Relaxed structures: Fm-3m Ag(100) on I-42m Cu2ZnSiTe4(001)

4 cells of Ag(100) on 1 of Cu2ZnSiTe4(001), with [01-1] along [100]; the film is strained by +3.1% and +3.1% in the plane and −4.3% along its normal. The learned potential PET-MAD placed the film on the substrate, for up to three pairs of terminations. DFT then relaxed up to 6 Å on each side of the interface, with the rest of the substrate held and the rest of the film rigid, and the same atoms of each slab alone.

The interface (Ag24Cu8Si4Te16Zn4), relaxed in r2SCAN+rVV10:
56
Lattice="5.952 0 0 0 5.952 0 0 0 48" pbc="T T F"
Cu 2.96 0.035 7.234
Te 4.754 1.608 7.37
Te 1.218 4.357 7.371
Zn 2.974 2.969 8.872
Si 5.948 5.951 8.944
Te 1.46 1.437 10.472
Te 4.487 4.514 10.469
Cu 2.976 0 11.899
Cu 0 2.976 11.899
Te 4.416 1.536 13.324
Te 1.536 4.416 13.324
Zn 0 0 14.861
Si 2.976 2.976 14.861
Te 1.536 1.536 16.397
Te 4.416 4.416 16.397
Cu 2.976 0 17.822
Cu 0 2.976 17.822
Te 4.512 1.44 19.247
Te 1.44 4.512 19.247
Si 0 0 20.783
Zn 2.976 2.976 20.783
Te 1.44 1.44 22.319
Te 4.512 4.512 22.319
Cu 2.976 0 23.745
Cu 0 2.976 23.745
Te 4.427 1.53 25.169
Te 1.526 4.414 25.16
Zn 0.017 0.003 26.708
Si 2.972 2.977 26.7
Te 4.333 4.501 28.241
Te 1.65 1.413 28.256
Cu 5.777 2.757 29.42
Ag 4.212 1.2 31.004
Ag 1.216 1.221 31.084
Ag 1.27 4.241 31.08
Ag 4.217 4.172 31.067
Ag 2.734 2.7 33.003
Ag 5.693 2.703 32.983
Ag 2.741 5.691 32.998
Ag 5.692 5.685 32.998
Ag 1.236 1.217 34.944
Ag 4.216 4.191 34.95
Ag 4.217 1.219 34.976
Ag 1.238 4.192 34.966
Ag 2.727 2.704 36.911
Ag 5.703 2.704 36.911
Ag 2.727 5.681 36.911
Ag 5.703 5.681 36.911
Ag 1.237 1.215 38.874
Ag 4.213 1.215 38.874
Ag 1.237 4.191 38.874
Ag 4.213 4.191 38.874
Ag 2.723 2.705 40.785
Ag 5.699 2.705 40.785
Ag 2.723 5.681 40.785
Ag 5.699 5.681 40.785

The strained slab of Fm-3m Ag(100) alone (Ag24), relaxed in r2SCAN+rVV10:
24
Lattice="5.952 0 0 0 5.952 0 0 0 23.04" pbc="T T F"
Ag 1.233 1.208 6.673
Ag 4.209 1.208 6.673
Ag 1.233 4.184 6.673
Ag 4.209 4.184 6.673
Ag 2.723 2.695 8.585
Ag 5.699 2.695 8.585
Ag 2.723 5.671 8.585
Ag 5.699 5.671 8.585
Ag 1.235 1.206 10.547
Ag 4.211 1.206 10.547
Ag 1.235 4.182 10.547
Ag 4.211 4.182 10.547
Ag 2.724 2.694 12.493
Ag 5.7 2.694 12.493
Ag 2.724 5.67 12.493
Ag 5.7 5.67 12.493
Ag 1.234 1.205 14.455
Ag 4.21 1.205 14.455
Ag 1.234 4.181 14.455
Ag 4.21 4.181 14.455
Ag 2.721 2.695 16.367
Ag 5.697 2.695 16.367
Ag 2.721 5.671 16.367
Ag 5.697 5.671 16.367
